Relaxed structures: P63mc InN(0001)B on P21/m V2O5(001)

4 cells of InN(0001)B on 2 of V2O5(001), with [2-1-10] along [010]; the film is strained by +1.9% and +0.2% in the plane and −0.8% along its normal. The learned potential PET-MAD placed the film on the substrate, for up to three pairs of terminations. DFT then relaxed up to 6 Å on each side of the interface, with the rest of the substrate held and the rest of the film rigid, and the same atoms of each slab alone.

The interface (32 In, 32 N, 60 O and 24 V atoms), relaxed in r2SCAN+rVV10:
148
Lattice="-7.0981 0 0 -3.549 -6.2482 0 0 0 57.6" pbc="T T F"
O -7.982 -4.368 6.787
O -4.433 -4.368 6.787
O -4.438 -0.365 8.169
O -0.889 -0.365 8.169
V -7.984 -4.764 8.291
V -4.435 -4.764 8.291
O -9.762 -4.739 8.903
O -6.213 -4.739 8.903
O -7.988 -2.866 9.033
O -4.439 -2.866 9.033
V -4.439 -1.341 9.589
V -0.89 -1.341 9.589
O -6.213 -1.039 10.05
O -2.664 -1.039 10.05
O -7.989 -5.428 10.532
O -4.439 -5.428 10.532
V -9.764 -5.114 10.977
V -6.215 -5.114 10.977
O -6.213 -3.585 11.506
O -2.664 -3.585 11.506
O -7.988 -1.719 11.678
O -4.439 -1.719 11.678
V -6.214 -1.681 12.282
V -2.665 -1.681 12.282
O -9.76 -6.097 12.408
O -6.211 -6.097 12.408
O -7.985 -4.295 13.779
O -4.436 -4.295 13.779
O -6.211 -2.102 13.789
O -2.662 -2.102 13.789
O -4.436 -0.3 15.16
O -0.887 -0.3 15.16
V -7.985 -4.694 15.304
V -4.436 -4.694 15.304
O -9.76 -4.689 15.904
O -6.211 -4.689 15.904
O -7.985 -2.823 16.058
O -4.436 -2.823 16.058
V -4.436 -1.274 16.59
V -0.887 -1.274 16.59
O -6.211 -0.961 17.061
O -2.662 -0.961 17.061
O -7.985 -5.398 17.504
O -4.436 -5.398 17.504
V -9.76 -5.086 17.975
V -6.211 -5.086 17.975
O -6.211 -3.537 18.506
O -2.662 -3.537 18.506
O -7.985 -1.671 18.661
O -4.436 -1.671 18.661
V -6.211 -1.665 19.261
V -2.662 -1.665 19.261
O -9.76 -6.059 19.405
O -6.211 -6.059 19.405
O -7.985 -4.258 20.776
O -4.436 -4.258 20.776
O -6.211 -2.064 20.786
O -2.662 -2.064 20.786
O -4.436 -0.225 22.194
O -0.886 -0.241 22.181
V -7.986 -4.599 22.297
V -4.437 -4.603 22.295
O -6.207 -4.623 22.902
O -2.663 -4.622 22.903
O -4.435 -2.752 23.04
O -7.984 -2.748 23.058
V -4.435 -1.213 23.584
V -0.887 -1.199 23.581
O -6.219 -0.921 24.101
O -2.651 -0.92 24.099
O -7.984 -5.301 24.533
O -4.435 -5.318 24.534
V -9.758 -4.967 24.948
V -6.21 -4.968 24.948
O -6.201 -3.448 25.52
O -2.667 -3.448 25.522
O -4.435 -1.551 25.611
O -7.985 -1.578 25.762
V -6.203 -1.515 26.23
V -2.684 -1.516 26.232
O -9.749 -5.968 26.406
O -6.22 -5.969 26.406
O -5.956 -1.976 27.772
O -2.928 -1.974 27.774
In -4.443 -2.388 29.321
N -6.068 -3.395 30.612
N -2.818 -3.395 30.612
N -4.443 -0.514 30.602
In -7.992 -4.525 30.937
N -0.893 -0.341 31.03
In -4.442 -4.56 31.454
In -6.255 -1.384 31.452
In -2.63 -1.384 31.451
N -7.992 -4.529 33.288
N -4.443 -4.519 33.619
N -6.207 -1.412 33.614
N -2.679 -1.412 33.614
In -6.258 -3.497 34.149
In -2.629 -3.497 34.149
In -4.443 -0.302 34.149
In -0.894 -0.35 34.178
N -6.218 -3.468 36.334
N -2.669 -3.468 36.334
N -4.443 -0.344 36.334
N -0.894 -0.344 36.334
In -7.992 -4.524 37
In -4.443 -4.524 37
In -6.218 -1.399 37
In -2.669 -1.399 37
N -7.992 -4.527 39.172
N -4.443 -4.527 39.172
N -6.218 -1.403 39.172
N -2.669 -1.403 39.172
In -6.218 -3.472 39.838
In -2.669 -3.472 39.838
In -4.443 -0.348 39.838
In -0.894 -0.348 39.838
N -6.218 -3.468 42.009
N -2.669 -3.468 42.009
N -4.443 -0.344 42.009
N -0.894 -0.344 42.009
In -7.992 -4.524 42.675
In -4.443 -4.524 42.675
In -6.218 -1.399 42.675
In -2.669 -1.399 42.675
N -7.992 -4.527 44.847
N -4.443 -4.527 44.847
N -6.218 -1.403 44.847
N -2.669 -1.403 44.847
In -6.218 -3.472 45.513
In -2.669 -3.472 45.513
In -4.443 -0.348 45.513
In -0.894 -0.348 45.513
N -2.669 -3.469 47.647
N -6.218 -3.474 47.696
N -4.438 -0.343 47.695
N -0.899 -0.343 47.695
In -6.217 -1.401 48.242
In -8.032 -4.501 48.369
In -4.404 -4.502 48.37
In -2.669 -1.448 48.367
N -8.004 -4.524 50.523
N -4.428 -4.525 50.523
N -6.218 -1.402 50.525
N -2.67 -1.42 50.522
In -6.215 -3.526 50.826
In -4.393 -0.32 50.824
In -0.946 -0.32 50.821

The strained slab of P63mc InN(0001)B alone (32 In and 32 N atoms), relaxed in r2SCAN+rVV10:
64
Lattice="-7.0981 0 0 -3.549 -6.2482 0 0 0 34.56" pbc="T T F"
In -4.445 -2.419 6.566
N -6.093 -3.378 7.738
N -2.796 -3.378 7.737
N -4.445 -0.492 7.727
N -0.895 -0.322 7.866
In -7.993 -4.512 8.097
In -4.444 -4.617 8.551
In -6.32 -1.323 8.557
In -2.569 -1.324 8.556
N -7.993 -4.515 10.4
N -4.444 -4.507 10.703
N -6.214 -1.393 10.705
N -2.674 -1.393 10.705
In -6.25 -3.476 11.264
In -2.639 -3.476 11.264
In -4.444 -0.298 11.265
In -0.895 -0.332 11.308
N -6.219 -3.453 13.446
N -2.67 -3.453 13.446
N -4.444 -0.328 13.446
N -0.895 -0.328 13.446
In -7.993 -4.508 14.112
In -4.444 -4.508 14.112
In -6.219 -1.384 14.112
In -2.67 -1.384 14.112
N -7.994 -4.512 16.283
N -4.445 -4.512 16.283
N -6.219 -1.388 16.283
N -2.67 -1.388 16.283
In -6.219 -3.456 16.949
In -2.67 -3.456 16.949
In -4.444 -0.332 16.949
In -0.895 -0.332 16.949
N -6.219 -3.453 19.121
N -2.67 -3.453 19.121
N -4.444 -0.328 19.121
N -0.895 -0.328 19.121
In -7.993 -4.508 19.787
In -4.444 -4.508 19.787
In -6.219 -1.384 19.787
In -2.67 -1.384 19.787
N -7.994 -4.512 21.958
N -4.445 -4.512 21.958
N -6.219 -1.388 21.958
N -2.67 -1.388 21.958
In -6.219 -3.456 22.624
In -2.67 -3.456 22.624
In -4.444 -0.332 22.624
In -0.895 -0.332 22.624
N -6.219 -3.458 24.808
N -2.67 -3.454 24.759
N -4.439 -0.327 24.807
N -0.9 -0.327 24.807
In -6.218 -1.386 25.354
In -8.034 -4.486 25.481
In -4.405 -4.487 25.481
In -2.67 -1.432 25.479
N -8.005 -4.508 27.634
N -4.429 -4.51 27.634
N -6.22 -1.387 27.637
N -2.671 -1.405 27.633
In -6.217 -3.51 27.937
In -4.394 -0.305 27.935
In -0.947 -0.305 27.933

The interface (32 In, 32 N, 60 O and 24 V atoms), relaxed in r2SCAN+rVV10:
148
Lattice="-7.0981 0 0 -3.549 -6.2482 0 0 0 57.6" pbc="T T F"
O -7.982 -4.368 6.799
O -4.433 -4.368 6.799
O -4.438 -0.365 8.181
O -0.889 -0.365 8.181
V -7.984 -4.764 8.303
V -4.435 -4.764 8.303
O -9.762 -4.739 8.915
O -6.213 -4.739 8.915
O -7.988 -2.866 9.045
O -4.439 -2.866 9.045
V -4.439 -1.341 9.601
V -0.89 -1.341 9.601
O -6.213 -1.039 10.062
O -2.664 -1.039 10.062
O -7.989 -5.428 10.543
O -4.439 -5.428 10.543
V -9.764 -5.114 10.989
V -6.215 -5.114 10.989
O -6.213 -3.585 11.518
O -2.664 -3.585 11.518
O -7.988 -1.719 11.69
O -4.439 -1.719 11.69
V -6.214 -1.681 12.294
V -2.665 -1.681 12.294
O -9.76 -6.097 12.42
O -6.211 -6.097 12.42
O -7.985 -4.295 13.791
O -4.436 -4.295 13.791
O -6.211 -2.102 13.801
O -2.662 -2.102 13.801
O -4.436 -0.3 15.172
O -0.887 -0.3 15.172
V -7.985 -4.694 15.316
V -4.436 -4.694 15.316
O -9.76 -4.689 15.916
O -6.211 -4.689 15.916
O -7.985 -2.823 16.07
O -4.436 -2.823 16.07
V -4.436 -1.274 16.601
V -0.887 -1.274 16.601
O -6.211 -0.961 17.072
O -2.662 -0.961 17.072
O -7.985 -5.398 17.516
O -4.436 -5.398 17.516
V -9.76 -5.086 17.987
V -6.211 -5.086 17.987
O -6.211 -3.537 18.518
O -2.662 -3.537 18.518
O -7.985 -1.671 18.672
O -4.436 -1.671 18.672
V -6.211 -1.665 19.272
V -2.662 -1.665 19.272
O -9.76 -6.059 19.416
O -6.211 -6.059 19.416
O -7.985 -4.258 20.787
O -4.436 -4.258 20.787
O -6.211 -2.064 20.797
O -2.662 -2.064 20.797
O -4.435 -0.218 22.216
O -0.886 -0.245 22.178
V -7.985 -4.592 22.311
V -4.436 -4.597 22.308
O -6.204 -4.616 22.918
O -2.666 -4.616 22.918
O -4.435 -2.749 23.047
O -7.984 -2.743 23.073
V -4.435 -1.214 23.603
V -0.886 -1.186 23.58
O -6.231 -0.931 24.119
O -2.639 -0.931 24.119
O -7.984 -5.285 24.539
O -4.435 -5.32 24.543
V -9.758 -4.961 24.97
V -6.21 -4.961 24.97
O -6.198 -3.449 25.576
O -2.672 -3.449 25.576
O -4.435 -1.556 25.597
O -7.984 -1.595 25.896
V -6.178 -1.524 26.267
V -2.694 -1.524 26.267
O -9.734 -5.971 26.401
O -6.234 -5.972 26.401
O -5.843 -1.879 27.828
O -3.029 -1.879 27.828
N -9.795 -4.98 29.088
N -6.173 -4.98 29.087
In -7.984 -5.79 29.623
In -4.435 -5.976 29.67
In -6.331 -3.013 29.683
In -2.538 -3.012 29.683
N -7.984 -1.798 29.797
N -7.984 -6.035 31.793
N -4.435 -5.965 31.906
N -6.142 -2.907 31.856
N -2.727 -2.907 31.856
In -7.984 -1.817 32.339
In -9.765 -4.966 32.485
In -6.202 -4.966 32.485
In -4.435 -1.821 32.507
N -9.758 -4.952 34.644
N -6.209 -4.952 34.644
N -7.984 -1.828 34.644
N -4.435 -1.828 34.644
In -7.984 -6.007 35.31
In -4.435 -6.007 35.31
In -6.209 -2.883 35.31
In -2.66 -2.883 35.31
N -7.984 -6.011 37.481
N -4.435 -6.011 37.481
N -6.209 -2.887 37.481
N -2.66 -2.887 37.481
In -9.758 -4.956 38.147
In -6.209 -4.956 38.147
In -7.984 -1.831 38.147
In -4.435 -1.831 38.147
N -9.758 -4.952 40.319
N -6.209 -4.952 40.319
N -7.984 -1.828 40.319
N -4.435 -1.828 40.319
In -7.984 -6.007 40.985
In -4.435 -6.007 40.985
In -6.209 -2.883 40.985
In -2.66 -2.883 40.985
N -7.984 -6.011 43.156
N -4.435 -6.011 43.156
N -6.209 -2.887 43.156
N -2.66 -2.887 43.156
In -9.758 -4.956 43.822
In -6.209 -4.956 43.822
In -7.984 -1.831 43.822
In -4.435 -1.831 43.822
N -9.759 -4.905 46.001
N -6.211 -4.949 45.982
N -4.393 -1.852 46.001
N -8.025 -1.848 46.001
In -8.008 -6.021 46.566
In -4.412 -6.02 46.567
In -6.21 -2.853 46.566
In -2.658 -2.883 46.859
N -7.957 -5.999 48.718
N -4.462 -5.998 48.718
N -6.209 -2.906 48.719
In -6.21 -4.945 49.003
N -2.657 -2.89 49.172
In -9.757 -5.163 49.632
In -7.827 -1.74 49.638
In -4.585 -1.744 49.631
N -6.205 -0.8 50.768

The strained slab of P63mc InN(0001)B alone (32 In and 32 N atoms), relaxed in r2SCAN+rVV10:
64
Lattice="-7.0981 0 0 -3.549 -6.2482 0 0 0 35.84" pbc="T T F"
N -9.794 -4.931 7.105
N -6.174 -4.933 7.105
N -7.984 -1.764 7.117
In -4.434 -5.976 7.617
In -7.984 -5.752 7.649
In -6.379 -2.953 7.646
In -2.492 -2.951 7.645
N -7.984 -5.997 9.817
N -6.191 -2.843 9.818
N -2.679 -2.843 9.818
N -4.435 -5.979 9.851
In -9.778 -4.932 10.455
In -6.19 -4.932 10.455
In -7.984 -1.777 10.453
In -4.435 -1.796 10.478
N -9.759 -4.917 12.636
N -6.21 -4.917 12.636
N -7.984 -1.793 12.636
N -4.435 -1.793 12.636
In -7.984 -5.973 13.302
In -4.435 -5.973 13.302
In -6.21 -2.849 13.302
In -2.661 -2.849 13.302
N -7.984 -5.976 15.474
N -4.435 -5.976 15.474
N -6.21 -2.852 15.474
N -2.661 -2.852 15.474
In -9.759 -4.921 16.14
In -6.21 -4.921 16.14
In -7.984 -1.797 16.14
In -4.435 -1.797 16.14
N -9.759 -4.917 18.311
N -6.21 -4.917 18.311
N -7.984 -1.793 18.311
N -4.435 -1.793 18.311
In -7.984 -5.973 18.977
In -4.435 -5.973 18.977
In -6.21 -2.849 18.977
In -2.661 -2.849 18.977
N -7.984 -5.976 21.149
N -4.435 -5.976 21.149
N -6.21 -2.852 21.149
N -2.661 -2.852 21.149
In -9.759 -4.921 21.815
In -6.21 -4.921 21.815
In -7.984 -1.797 21.815
In -4.435 -1.797 21.815
N -9.76 -4.87 23.994
N -6.211 -4.914 23.975
N -8.025 -1.814 23.993
N -4.394 -1.817 23.994
In -8.008 -5.987 24.558
In -4.412 -5.985 24.559
In -6.211 -2.818 24.558
In -2.658 -2.848 24.851
N -7.957 -5.965 26.711
N -4.462 -5.963 26.711
N -6.21 -2.872 26.712
In -6.211 -4.91 26.995
N -2.658 -2.856 27.164
In -9.757 -5.128 27.625
In -7.827 -1.705 27.63
In -4.586 -1.71 27.623
N -6.205 -0.765 28.76
